Relaxed structures from a DFT study of Cl on N's site in a stack of monoclinic ZrO2(010) between TiN(001) electrodes with 5.5 more O per nm²

They can include metastable forms and reference structures, such as a clean host or a free molecule. Learned potentials proposed many of the starting structures, and made any amorphous part.

A periodic cell (ClN59O124Ti60Zr56), relaxed in r2SCAN:
300
Lattice="10.6607 0 0 3.6445 10.1684 0 0.5174 -0.2549 30.6042" pbc="T T T"
Ti 5.851 7.686 0.005
N 4.856 1.296 0.143
N 11.274 2.236 0.107
N 7.23 3.016 0.146
N 11.979 6.384 0.134
Ti 9.889 6.65 0.05
N 6.138 9.829 0.108
N 8.953 0.397 0.187
N 3.071 3.869 0.187
N 9.585 4.683 0.243
N 5.429 5.605 0.192
N 7.86 7.222 0.225
N 3.697 8.119 0.192
N 10.242 8.921 0.218
Ti 11.35 2.128 2.125
N 0.384 0.061 2.215
Ti 8.999 0.472 2.183
N 6.905 0.893 2.182
Ti 4.816 1.32 2.179
N 2.755 1.742 2.185
N 9.283 2.568 2.175
Ti 7.222 3.004 2.206
N 5.138 3.447 2.162
Ti 3.063 3.811 2.215
N 11.677 4.271 2.154
Ti 9.602 4.649 2.236
N 7.517 5.118 2.217
Ti 5.442 5.559 2.246
N 3.392 6.001 2.179
Ti 11.991 6.398 2.243
N 9.924 6.8 2.205
N 5.779 7.698 2.188
Ti 3.713 8.168 2.211
N 12.298 8.518 2.187
Ti 10.248 8.96 2.244
N 8.17 9.365 2.159
Ti 6.076 9.864 2.173
Ti 7.851 7.233 2.275
N 8.973 0.475 4.323
Ti 6.907 0.892 4.331
N 4.829 1.317 4.297
Ti 2.762 1.728 4.324
N 11.36 2.16 4.298
Ti 9.299 2.575 4.316
N 7.223 2.997 4.3
Ti 5.14 3.422 4.319
N 3.078 3.854 4.31
Ti 11.691 4.255 4.288
N 9.607 4.684 4.329
Ti 7.523 5.096 4.34
N 5.462 5.56 4.341
Ti 3.393 5.99 4.303
N 11.995 6.391 4.314
Ti 9.935 6.806 4.331
N 7.847 7.241 4.325
Ti 5.758 7.7 4.308
N 3.703 8.113 4.34
Ti 12.301 8.527 4.347
N 10.229 8.936 4.337
Ti 8.16 9.392 4.285
N 6.091 9.8 4.313
Ti 0.375 0.065 4.374
Ti 7.821 7.273 6.29
Ti 8.973 0.513 6.418
Ti 4.82 1.257 6.386
Ti 11.359 2.196 6.436
N 9.301 2.572 6.436
Ti 7.249 2.984 6.37
N 5.153 3.409 6.432
Ti 3.066 3.862 6.396
N 11.693 4.273 6.432
Ti 9.638 4.639 6.424
Ti 12.019 6.365 6.373
Ti 3.718 8.097 6.43
N 0.365 0.065 6.508
N 6.906 0.884 6.458
N 2.767 1.739 6.458
N 7.543 5.113 6.47
Ti 5.454 5.608 6.475
N 3.407 5.987 6.494
N 9.915 6.793 6.502
N 5.77 7.684 6.503
N 12.298 8.54 6.486
Ti 10.199 8.941 6.481
N 8.149 9.349 6.463
Ti 6.089 9.777 6.454
N 4.873 1.345 8.406
N 3.141 3.84 8.417
N 5.514 5.416 8.41
N 12.031 6.398 8.417
N 11.387 2.172 8.467
N 7.266 2.943 8.505
N 9.632 4.626 8.465
N 10.226 8.982 8.456
N 6.027 9.83 8.468
N 8.95 0.54 8.589
Ti 5.103 3.394 8.571
Ti 10.195 6.564 8.637
N 3.632 8.168 8.611
Ti 0.304 0.177 8.7
Ti 6.969 0.936 8.657
Ti 7.446 4.825 8.678
Ti 12.263 8.591 8.7
Cl 7.822 7.264 8.797
Ti 2.81 1.71 8.944
Ti 3.366 5.939 8.887
Ti 5.492 7.964 8.995
Ti 9.421 2.638 9.137
Ti 11.889 4.111 9.084
Ti 8.242 9.683 9.081
O 3.623 0.638 10.367
O 2.182 5.257 10.366
O 2.302 2.707 10.537
O 5.047 3.35 10.527
O 10.632 3.593 10.537
O 7.475 4.914 10.536
O 4.459 6.191 10.541
O 10.13 6.295 10.528
O 10.699 0.634 10.625
O 6.818 0.863 10.58
O 12.004 8.619 10.582
O 5.969 8.4 10.693
O 8.86 8.832 10.759
O 8.582 2.491 11.009
Zr 8.775 0.312 11.533
Zr 3.572 4.462 11.573
Zr 9.115 4.668 11.611
Zr 6.425 2.531 11.856
Zr 11.516 2.184 11.99
Zr 10.525 7.675 11.98
Zr 7.712 9.852 12.028
Zr 5.199 7.25 12.187
O 4.885 1.326 12.839
O 9.04 6.339 12.823
O 3.608 6.108 12.908
O 10.056 1.106 13.036
O 2.289 3.578 13.047
O 2.18 0.956 13.071
O 10.345 3.646 13.134
O 5.006 3.736 13.125
O 7.679 3.735 13.126
O 11.995 8.91 13.058
O 7.456 1.148 13.168
O 4.095 8.622 13.181
O 6.687 8.602 13.241
O 11.583 6.373 13.314
O 9.331 8.86 13.27
O 6.371 6.179 13.413
Zr 13.248 7.442 14.098
Zr 3.597 2.318 14.155
Zr 8.914 2.354 14.214
Zr 8.009 7.335 14.262
Zr 6.222 4.562 14.646
Zr 11.56 4.671 14.593
Zr 5.309 9.649 14.603
Zr 10.698 9.737 14.649
O 3.406 0.6 15.292
O 8.689 0.675 15.425
O 2.525 5.746 15.354
O 7.888 5.68 15.427
O 2.124 3.231 15.681
O 4.774 3.219 15.672
O 7.457 3.19 15.749
O 10.137 3.268 15.688
O 3.875 8.326 15.692
O 9.23 8.311 15.744
O 11.879 8.341 15.7
O 6.538 8.32 15.771
O 0.745 0.664 15.98
O 6.035 0.669 16.005
O 10.564 5.734 16.026
O 5.232 5.702 16.054
Zr 3.529 4.632 16.757
Zr 8.894 4.603 16.826
Zr 7.994 9.703 16.786
Zr 13.35 9.707 16.781
Zr 6.168 2.33 17.244
Zr 11.52 2.341 17.21
Zr 5.299 7.409 17.237
Zr 10.642 7.427 17.231
O 4.447 1.249 17.932
O 9.811 1.258 17.942
O 3.583 6.332 17.93
O 8.948 6.329 17.957
O 2.281 3.718 18.254
O 4.946 3.722 18.333
O 7.617 3.713 18.297
O 10.291 3.723 18.337
O 4.089 8.813 18.342
O 6.757 8.8 18.289
O 9.418 8.817 18.349
O 12.088 8.801 18.258
O 1.796 1.241 18.654
O 7.12 1.239 18.671
O 6.258 6.33 18.69
O 11.591 6.335 18.688
Zr 3.505 2.332 19.388
Zr 8.85 2.317 19.396
Zr 7.986 7.411 19.401
Zr 13.317 7.416 19.394
Zr 6.222 4.608 19.838
Zr 11.552 4.617 19.831
Zr 5.369 9.695 19.834
Zr 10.693 9.691 19.837
O 3.45 0.605 20.535
O 8.778 0.602 20.537
O 2.626 5.683 20.529
O 7.949 5.681 20.539
O 2.119 3.22 20.936
O 4.785 3.212 20.876
O 10.109 3.218 20.872
O 3.935 8.295 20.881
O 6.593 8.3 20.948
O 9.262 8.292 20.885
O 11.926 8.298 20.933
O 7.452 3.22 20.971
O 0.765 0.615 21.265
O 6.12 0.596 21.29
O 5.292 5.676 21.308
O 10.612 5.68 21.298
Zr 3.566 4.599 22.001
Zr 8.891 4.597 22.015
Zr 8.029 9.681 22
Zr 13.374 9.69 21.993
Zr 6.182 2.329 22.441
Zr 11.504 2.342 22.43
Zr 10.656 7.404 22.431
Zr 5.336 7.397 22.454
O 4.481 1.22 23.146
O 9.798 1.229 23.186
O 3.611 6.311 23.155
O 8.932 6.324 23.152
O 2.299 3.724 23.49
O 7.649 3.712 23.546
O 10.303 3.724 23.534
O 4.082 8.78 23.525
O 6.757 8.773 23.488
O 9.421 8.787 23.534
O 12.086 8.797 23.466
O 4.973 3.704 23.554
O 1.818 1.232 23.804
O 7.152 1.266 23.878
O 6.261 6.299 23.929
O 11.624 6.314 23.876
Zr 3.516 2.308 24.581
Zr 8.887 2.331 24.643
Zr 7.965 7.369 24.612
Zr 13.299 7.376 24.59
Zr 5.306 9.728 25.015
Zr 10.671 9.716 24.972
Zr 6.273 4.564 25.102
Zr 11.599 4.622 25.076
O 3.328 0.616 25.736
O 7.916 5.719 25.835
O 8.636 0.699 25.879
O 2.612 5.686 25.877
O 3.837 8.304 26.049
O 4.833 3.129 26.08
O 2.188 3.171 26.132
O 10.218 3.276 26.051
O 9.195 8.29 26.089
O 11.882 8.386 26.086
O 6.486 8.343 26.186
O 5.87 0.542 26.331
O 11.24 0.672 26.309
O 7.527 3.238 26.303
O 10.563 5.841 26.397
O 5.191 5.606 26.458
Zr 7.889 9.661 27.209
Zr 13.309 9.676 27.243
Zr 3.612 4.417 27.272
Zr 9.084 4.666 27.269
Zr 5.121 7.335 27.521
Zr 6.226 2.109 27.553
Zr 11.568 2.249 27.635
Zr 10.585 7.641 27.586
O 4.44 1.141 28.376
O 4.201 8.917 28.465
O 10.035 3.304 28.576
O 2.07 3.78 28.626
O 12.267 8.367 28.631
O 2.1 0.789 28.657
O 7.45 0.936 28.673
O 10.223 0.975 28.698
O 5.302 3.51 28.701
O 3.906 5.983 28.664
O 9.145 8.784 28.665
O 7.778 4.825 28.765
O 10.154 6.155 28.811
O 6.581 7.596 28.79
Ti 0.777 -0.128 29.962
Ti 3.367 1.227 30.051
Ti 9.812 2.379 30.254
Ti 7.401 0.743 30.473
Ti 12.315 3.999 30.52
Ti 7.98 4.874 30.521
Ti 12.703 8.279 30.535
Ti 5.539 3.316 30.569
Ti 3.905 5.876 30.567
Ti 8.82 8.999 30.577

A periodic cell (ClN59O124Ti60Zr56), relaxed in r2SCAN:
300
Lattice="10.6607 0 0 3.6445 10.1684 0 0.5174 -0.2549 30.6042" pbc="T T T"
Ti 9.888 6.642 0.048
Ti 5.848 7.673 0.002
N 4.855 1.29 0.142
N 11.271 2.229 0.107
N 7.228 3.007 0.146
N 11.975 6.378 0.13
N 6.135 9.826 0.105
N 8.952 0.391 0.188
N 3.07 3.856 0.186
N 9.585 4.676 0.24
N 5.427 5.599 0.188
N 7.858 7.213 0.22
N 3.694 8.111 0.189
N 10.24 8.915 0.215
Ti 11.347 2.121 2.129
N 0.383 0.053 2.213
Ti 8.994 0.465 2.184
N 6.902 0.885 2.183
Ti 4.816 1.314 2.179
N 2.752 1.733 2.186
N 9.28 2.561 2.178
Ti 7.223 2.997 2.205
N 5.136 3.439 2.16
Ti 3.06 3.804 2.212
N 11.674 4.263 2.151
Ti 9.598 4.642 2.235
N 7.516 5.109 2.212
Ti 5.437 5.548 2.247
N 3.388 5.993 2.173
Ti 11.989 6.389 2.241
N 9.92 6.793 2.2
N 5.776 7.694 2.18
Ti 3.71 8.163 2.205
N 12.296 8.512 2.186
Ti 10.247 8.95 2.239
N 8.167 9.359 2.154
Ti 6.069 9.859 2.156
Ti 7.847 7.226 2.269
N 8.975 0.465 4.327
Ti 6.905 0.88 4.334
N 4.827 1.31 4.297
Ti 2.76 1.717 4.323
N 11.358 2.151 4.298
Ti 9.296 2.561 4.319
N 7.221 2.987 4.3
Ti 5.138 3.415 4.319
N 3.074 3.845 4.305
Ti 11.685 4.244 4.286
N 9.605 4.675 4.327
Ti 7.524 5.085 4.336
N 5.459 5.553 4.33
Ti 3.385 5.984 4.299
N 11.99 6.384 4.307
Ti 9.932 6.802 4.325
N 7.843 7.233 4.313
Ti 5.75 7.69 4.295
N 3.701 8.103 4.338
Ti 12.301 8.522 4.344
N 10.226 8.929 4.335
Ti 8.151 9.389 4.276
N 6.09 9.79 4.311
Ti 0.379 0.051 4.378
Ti 7.811 7.27 6.275
Ti 8.97 0.495 6.427
Ti 4.819 1.255 6.385
N 2.768 1.737 6.442
Ti 11.359 2.181 6.432
N 9.299 2.56 6.438
Ti 7.25 2.972 6.373
N 5.152 3.411 6.441
Ti 3.06 3.855 6.389
N 11.685 4.266 6.432
Ti 9.632 4.63 6.426
Ti 5.456 5.596 6.441
Ti 12.007 6.365 6.359
Ti 3.739 8.082 6.442
N 8.15 9.345 6.447
N 0.374 0.048 6.521
N 6.904 0.872 6.465
N 7.54 5.104 6.466
N 3.396 5.975 6.487
N 9.908 6.788 6.491
N 5.776 7.67 6.467
N 12.301 8.53 6.478
Ti 10.191 8.934 6.484
Ti 6.1 9.762 6.503
N 4.859 1.347 8.418
N 3.129 3.823 8.408
N 5.496 5.466 8.416
N 12 6.399 8.404
N 11.392 2.16 8.471
N 7.267 2.933 8.512
N 9.605 4.626 8.462
N 10.234 8.94 8.451
N 6.05 9.883 8.462
N 8.957 0.517 8.597
Ti 5.103 3.418 8.563
Ti 10.177 6.61 8.623
N 3.639 8.12 8.582
Ti 0.366 0.153 8.683
Ti 6.96 0.915 8.662
Ti 7.496 4.811 8.666
Ti 12.265 8.584 8.704
Ti 3.29 5.92 8.818
Cl 7.785 7.294 8.763
Ti 2.803 1.74 8.949
Ti 9.415 2.607 9.139
Ti 11.872 4.115 9.083
Ti 8.134 9.708 9.095
Ti 5.382 7.538 9.16
O 3.6 0.663 10.396
O 2.189 5.279 10.361
O 2.296 2.74 10.543
O 5.042 3.391 10.529
O 10.625 3.597 10.536
O 7.471 4.929 10.526
O 4.482 6.318 10.491
O 10.117 6.307 10.52
O 10.702 0.64 10.627
O 6.818 0.862 10.585
O 12.013 8.613 10.585
O 6.013 8.341 10.707
O 8.839 8.849 10.749
O 8.577 2.495 11.012
Zr 8.777 0.315 11.529
Zr 3.549 4.466 11.577
Zr 9.11 4.675 11.6
Zr 6.423 2.54 11.852
Zr 11.509 2.183 11.986
Zr 10.523 7.678 11.972
Zr 7.723 9.858 12.04
Zr 5.213 7.29 12.226
O 4.889 1.339 12.843
O 9.039 6.343 12.822
O 3.597 6.131 12.86
O 10.05 1.111 13.035
O 2.296 3.592 13.041
O 2.175 0.973 13.087
O 7.675 3.743 13.122
O 10.346 3.652 13.132
O 5.002 3.752 13.129
O 11.996 8.916 13.057
O 7.453 1.157 13.171
O 4.093 8.646 13.205
O 11.58 6.381 13.313
O 6.693 8.621 13.263
O 9.336 8.865 13.267
O 6.371 6.192 13.435
Zr 13.242 7.453 14.099
Zr 3.599 2.329 14.159
Zr 8.913 2.362 14.212
Zr 8.018 7.338 14.269
Zr 11.557 4.678 14.592
Zr 5.314 9.666 14.622
Zr 10.702 9.746 14.648
Zr 6.225 4.564 14.65
O 3.411 0.613 15.302
O 2.537 5.749 15.336
O 8.693 0.68 15.425
O 7.896 5.681 15.43
O 2.124 3.24 15.679
O 4.776 3.224 15.676
O 10.137 3.274 15.688
O 3.877 8.332 15.702
O 9.234 8.316 15.745
O 11.882 8.345 15.698
O 7.459 3.193 15.751
O 6.543 8.329 15.783
O 0.745 0.674 15.991
O 6.039 0.673 16.009
O 10.573 5.738 16.031
O 5.238 5.705 16.061
Zr 3.531 4.639 16.757
Zr 8.897 4.606 16.831
Zr 7.999 9.708 16.794
Zr 13.35 9.713 16.786
Zr 6.17 2.334 17.248
Zr 11.521 2.351 17.216
Zr 5.299 7.415 17.242
Zr 10.644 7.432 17.234
O 4.45 1.254 17.938
O 9.812 1.265 17.945
O 3.58 6.339 17.928
O 8.95 6.335 17.957
O 2.283 3.724 18.253
O 4.946 3.728 18.335
O 7.618 3.717 18.299
O 10.292 3.73 18.341
O 4.089 8.818 18.348
O 6.759 8.806 18.296
O 12.088 8.806 18.258
O 9.42 8.821 18.352
O 1.796 1.247 18.657
O 7.121 1.243 18.675
O 6.257 6.335 18.695
O 11.591 6.342 18.692
Zr 3.505 2.337 19.391
Zr 8.851 2.321 19.401
Zr 7.986 7.415 19.405
Zr 13.318 7.421 19.398
Zr 6.222 4.612 19.842
Zr 11.553 4.623 19.836
Zr 5.37 9.7 19.839
Zr 10.693 9.695 19.841
O 3.451 0.61 20.539
O 8.778 0.605 20.54
O 2.628 5.687 20.53
O 7.95 5.684 20.54
O 2.12 3.225 20.938
O 4.786 3.215 20.878
O 10.11 3.222 20.875
O 3.936 8.299 20.885
O 9.263 8.296 20.887
O 11.927 8.301 20.935
O 7.452 3.223 20.973
O 6.594 8.303 20.951
O 0.764 0.619 21.267
O 6.12 0.6 21.292
O 5.293 5.679 21.311
O 10.612 5.683 21.301
Zr 3.567 4.602 22.005
Zr 8.892 4.599 22.02
Zr 8.029 9.683 22.004
Zr 13.375 9.692 21.997
Zr 6.183 2.332 22.445
Zr 11.504 2.345 22.434
Zr 10.656 7.408 22.434
Zr 5.336 7.399 22.458
O 4.483 1.223 23.149
O 9.799 1.231 23.189
O 3.611 6.314 23.157
O 8.932 6.327 23.154
O 2.299 3.725 23.492
O 7.65 3.714 23.548
O 10.303 3.727 23.535
O 4.082 8.783 23.527
O 6.757 8.775 23.49
O 9.421 8.789 23.535
O 12.086 8.799 23.468
O 4.973 3.707 23.555
O 1.818 1.233 23.805
O 7.153 1.267 23.879
O 6.261 6.3 23.931
O 11.624 6.315 23.877
Zr 3.515 2.308 24.585
Zr 8.887 2.332 24.647
Zr 7.965 7.371 24.616
Zr 13.298 7.377 24.593
Zr 5.305 9.729 25.019
Zr 10.67 9.717 24.975
Zr 6.274 4.565 25.105
Zr 11.599 4.624 25.079
O 3.327 0.616 25.738
O 7.916 5.719 25.837
O 8.634 0.7 25.881
O 2.612 5.686 25.878
O 4.833 3.128 26.081
O 2.187 3.171 26.133
O 10.218 3.278 26.052
O 3.836 8.305 26.051
O 9.196 8.291 26.09
O 11.88 8.386 26.087
O 6.485 8.343 26.186
O 5.868 0.543 26.331
O 11.237 0.674 26.309
O 7.527 3.237 26.303
O 10.564 5.843 26.398
O 5.19 5.605 26.459
Zr 7.887 9.659 27.212
Zr 13.307 9.675 27.246
Zr 3.612 4.415 27.275
Zr 9.085 4.668 27.273
Zr 5.119 7.334 27.522
Zr 6.228 2.109 27.553
Zr 11.568 2.248 27.636
Zr 10.584 7.64 27.589
O 4.44 1.142 28.375
O 4.201 8.917 28.465
O 10.032 3.299 28.575
O 2.068 3.778 28.627
O 12.267 8.362 28.63
O 2.1 0.788 28.656
O 7.449 0.929 28.671
O 10.222 0.973 28.7
O 5.301 3.509 28.7
O 3.904 5.98 28.663
O 9.143 8.782 28.664
O 7.774 4.818 28.764
O 10.147 6.149 28.808
O 6.581 7.593 28.788
Ti 0.777 -0.13 29.964
Ti 3.368 1.228 30.049
Ti 9.809 2.372 30.253
Ti 7.399 0.735 30.471
Ti 12.309 3.991 30.524
Ti 7.978 4.869 30.52
Ti 12.702 8.272 30.536
Ti 5.539 3.311 30.567
Ti 3.901 5.869 30.566
Ti 8.816 8.994 30.579

A periodic cell (ClN59O124Ti60Zr56), relaxed in r2SCAN:
300
Lattice="10.6607 0 0 3.6445 10.1684 0 0.5174 -0.2549 30.6042" pbc="T T T"
Ti 9.901 6.686 0.043
N 4.87 1.345 0.129
N 11.289 2.278 0.094
N 7.239 3.061 0.133
N 11.991 6.423 0.125
N 6.152 9.874 0.097
N 8.966 0.436 0.178
N 3.084 3.919 0.178
N 9.598 4.724 0.236
N 5.443 5.652 0.175
N 7.874 7.264 0.21
N 3.712 8.162 0.176
N 10.257 8.97 0.208
Ti 11.364 2.178 2.111
N 11.692 4.318 2.143
N 8.184 9.415 2.135
N 0.4 0.108 2.195
Ti 9.009 0.524 2.169
N 6.919 0.947 2.17
Ti 4.83 1.373 2.158
N 2.771 1.79 2.169
N 9.296 2.616 2.158
Ti 7.238 3.053 2.188
N 5.152 3.499 2.15
Ti 3.077 3.861 2.204
Ti 9.615 4.703 2.228
N 7.53 5.17 2.205
Ti 5.461 5.608 2.233
N 3.408 6.05 2.166
Ti 12.004 6.44 2.231
N 9.939 6.847 2.189
N 5.794 7.748 2.169
Ti 3.728 8.214 2.196
N 12.314 8.562 2.171
Ti 10.264 8.997 2.231
Ti 6.09 9.915 2.15
Ti 7.868 7.284 2.256
Ti 8.176 9.446 4.25
Ti 0.385 0.119 4.346
N 8.991 0.527 4.293
Ti 6.92 0.949 4.325
N 4.843 1.373 4.286
Ti 2.78 1.778 4.308
N 11.379 2.212 4.282
Ti 9.318 2.63 4.302
N 7.237 3.06 4.273
Ti 5.152 3.484 4.304
N 3.094 3.905 4.301
Ti 11.712 4.3 4.276
N 9.625 4.739 4.315
Ti 7.535 5.155 4.333
N 5.477 5.619 4.33
Ti 3.411 6.036 4.288
N 12.011 6.44 4.304
Ti 9.952 6.86 4.315
N 7.862 7.296 4.31
Ti 5.771 7.757 4.291
N 3.721 8.164 4.321
Ti 12.325 8.576 4.324
N 10.248 8.989 4.318
N 6.102 9.856 4.3
Ti 7.268 3.094 6.34
Ti 7.845 7.361 6.281
Ti 9.009 0.561 6.373
N 6.928 0.96 6.412
Ti 4.809 1.295 6.393
N 2.785 1.788 6.441
Ti 11.38 2.249 6.417
N 9.321 2.638 6.415
N 5.171 3.483 6.419
Ti 3.082 3.916 6.392
N 11.713 4.327 6.421
Ti 9.673 4.716 6.398
Ti 12.04 6.42 6.366
Ti 3.729 8.149 6.407
Ti 10.212 8.968 6.436
N 8.165 9.416 6.355
N 0.37 0.118 6.46
N 7.561 5.197 6.46
Ti 5.466 5.687 6.456
N 3.424 6.042 6.477
N 9.934 6.854 6.492
N 5.786 7.756 6.5
N 12.319 8.588 6.463
Ti 6.102 9.837 6.452
Ti 7.061 1.109 8.425
N 4.894 1.432 8.389
N 3.158 3.879 8.42
N 5.521 5.511 8.413
N 12.056 6.454 8.422
N 10.304 9.021 8.43
N 8.968 0.605 8.536
N 11.395 2.208 8.457
N 7.284 3.065 8.471
Ti 5.126 3.478 8.548
N 9.682 4.678 8.451
N 5.884 9.93 8.453
N 3.651 8.204 8.607
Ti 0.279 0.247 8.687
Ti 7.458 4.958 8.653
Ti 10.21 6.566 8.664
Ti 12.293 8.602 8.681
Cl 7.885 7.459 8.787
Ti 3.38 5.959 8.911
Ti 5.525 8.068 8.938
Ti 2.899 1.627 8.971
Ti 9.409 2.699 9.078
Ti 11.886 4.112 9.069
Ti 8.908 9.874 9.519
O 3.686 0.534 10.382
O 6.603 0.8 10.44
O 2.139 5.218 10.381
O 5.065 3.354 10.525
O 10.584 3.551 10.54
O 7.51 4.994 10.514
O 10.692 0.62 10.629
O 2.326 2.639 10.552
O 4.41 6.111 10.585
O 10.151 6.28 10.554
O 12.005 8.65 10.572
O 5.941 8.361 10.692
O 8.474 2.394 10.96
O 8.962 8.732 10.992
Zr 8.799 0.288 11.537
Zr 3.546 4.414 11.564
Zr 9.086 4.645 11.621
Zr 6.366 2.47 11.864
Zr 11.512 2.158 11.979
Zr 10.532 7.619 12.048
Zr 7.616 9.809 12.122
Zr 5.18 7.19 12.185
O 4.864 1.26 12.863
O 3.607 6.043 12.948
O 9.052 6.282 12.871
O 2.182 0.877 13.048
O 10.057 1.064 13.039
O 7.445 1.076 13.129
O 2.264 3.52 13.064
O 10.322 3.597 13.139
O 4.984 3.665 13.129
O 7.649 3.677 13.108
O 11.985 8.848 13.079
O 4.075 8.568 13.186
O 11.591 6.303 13.35
O 6.64 8.517 13.281
O 6.37 6.112 13.402
O 9.293 8.803 13.381
Zr 13.244 7.383 14.121
Zr 3.572 2.281 14.181
Zr 8.893 2.313 14.212
Zr 7.994 7.28 14.302
Zr 6.198 4.518 14.65
Zr 11.54 4.616 14.612
Zr 5.273 9.592 14.621
Zr 10.683 9.687 14.673
O 3.385 0.546 15.288
O 8.679 0.639 15.424
O 2.501 5.696 15.39
O 7.859 5.627 15.452
O 7.436 3.14 15.743
O 2.11 3.175 15.693
O 4.753 3.179 15.681
O 10.115 3.222 15.692
O 3.854 8.283 15.706
O 11.861 8.3 15.72
O 9.201 8.25 15.808
O 6.516 8.278 15.791
O 0.727 0.622 15.991
O 6.016 0.626 16.014
O 10.542 5.69 16.039
O 5.213 5.663 16.057
Zr 3.517 4.594 16.776
Zr 8.883 4.56 16.841
Zr 7.974 9.663 16.803
Zr 13.33 9.671 16.796
Zr 11.504 2.298 17.225
Zr 6.155 2.289 17.253
Zr 5.285 7.367 17.257
Zr 10.624 7.385 17.251
O 4.432 1.216 17.939
O 9.795 1.22 17.951
O 3.578 6.292 17.952
O 8.941 6.281 17.983
O 2.267 3.683 18.265
O 4.937 3.685 18.342
O 7.603 3.675 18.302
O 10.28 3.683 18.346
O 4.075 8.779 18.35
O 6.742 8.766 18.303
O 12.073 8.769 18.271
O 9.403 8.781 18.374
O 1.785 1.205 18.66
O 7.109 1.204 18.677
O 6.254 6.292 18.694
O 11.587 6.298 18.697
Zr 3.494 2.303 19.4
Zr 8.838 2.288 19.41
Zr 7.976 7.382 19.417
Zr 13.305 7.387 19.409
Zr 6.211 4.578 19.85
Zr 11.541 4.587 19.844
Zr 5.356 9.665 19.846
Zr 10.681 9.661 19.85
O 3.438 0.579 20.543
O 8.766 0.577 20.548
O 2.611 5.658 20.544
O 7.933 5.655 20.554
O 2.112 3.193 20.943
O 4.775 3.189 20.883
O 10.098 3.195 20.881
O 3.924 8.274 20.889
O 9.251 8.268 20.901
O 11.918 8.272 20.94
O 7.444 3.193 20.975
O 6.584 8.273 20.953
O 0.755 0.594 21.269
O 6.109 0.576 21.294
O 5.28 5.656 21.308
O 10.601 5.659 21.302
Zr 3.559 4.581 22.012
Zr 8.885 4.579 22.026
Zr 8.021 9.662 22.009
Zr 13.367 9.672 22.004
Zr 6.175 2.31 22.449
Zr 11.498 2.323 22.439
Zr 10.649 7.384 22.441
Zr 5.329 7.376 22.462
O 4.48 1.202 23.155
O 9.796 1.213 23.195
O 3.609 6.294 23.164
O 8.931 6.307 23.161
O 2.295 3.708 23.495
O 10.301 3.71 23.538
O 4.077 8.765 23.53
O 6.749 8.761 23.487
O 9.416 8.771 23.541
O 12.079 8.785 23.469
O 4.97 3.689 23.557
O 7.645 3.698 23.55
O 1.822 1.217 23.802
O 7.152 1.252 23.878
O 6.262 6.283 23.924
O 11.628 6.3 23.874
Zr 3.515 2.294 24.591
Zr 7.961 7.364 24.617
Zr 13.297 7.371 24.598
Zr 8.884 2.324 24.651
Zr 5.302 9.722 25.02
Zr 10.663 9.709 24.977
Zr 6.271 4.558 25.107
Zr 11.6 4.616 25.079
O 3.325 0.605 25.745
O 7.913 5.713 25.831
O 8.628 0.697 25.881
O 2.611 5.685 25.881
O 4.833 3.129 26.08
O 2.192 3.17 26.132
O 10.217 3.275 26.053
O 3.837 8.304 26.055
O 9.187 8.281 26.096
O 11.882 8.384 26.082
O 6.484 8.332 26.169
O 5.864 0.532 26.334
O 11.238 0.681 26.302
O 7.527 3.235 26.305
O 10.563 5.843 26.39
O 5.194 5.613 26.456
Zr 7.877 9.64 27.226
Zr 13.31 9.687 27.246
Zr 3.62 4.425 27.274
Zr 9.087 4.677 27.265
Zr 6.219 2.105 27.549
Zr 5.124 7.346 27.524
Zr 11.569 2.26 27.633
Zr 10.591 7.652 27.587
O 4.439 1.145 28.368
O 4.211 8.941 28.456
O 2.102 0.812 28.648
O 10.039 3.328 28.578
O 2.073 3.803 28.618
O 12.275 8.384 28.627
O 7.466 0.955 28.664
O 10.225 0.996 28.689
O 5.306 3.523 28.69
O 3.916 6 28.66
O 9.171 8.808 28.66
O 7.776 4.873 28.751
O 10.165 6.167 28.805
O 6.603 7.671 28.767
Ti 0.784 -0.099 29.954
Ti 3.374 1.263 30.037
Ti 9.823 2.419 30.258
Ti 7.419 0.778 30.462
Ti 12.328 4.041 30.509
Ti 7.989 4.919 30.504
Ti 12.715 8.316 30.534
Ti 5.555 3.352 30.562
Ti 3.921 5.913 30.566
Ti 6.385 7.475 30.596
Ti 8.838 9.049 30.58
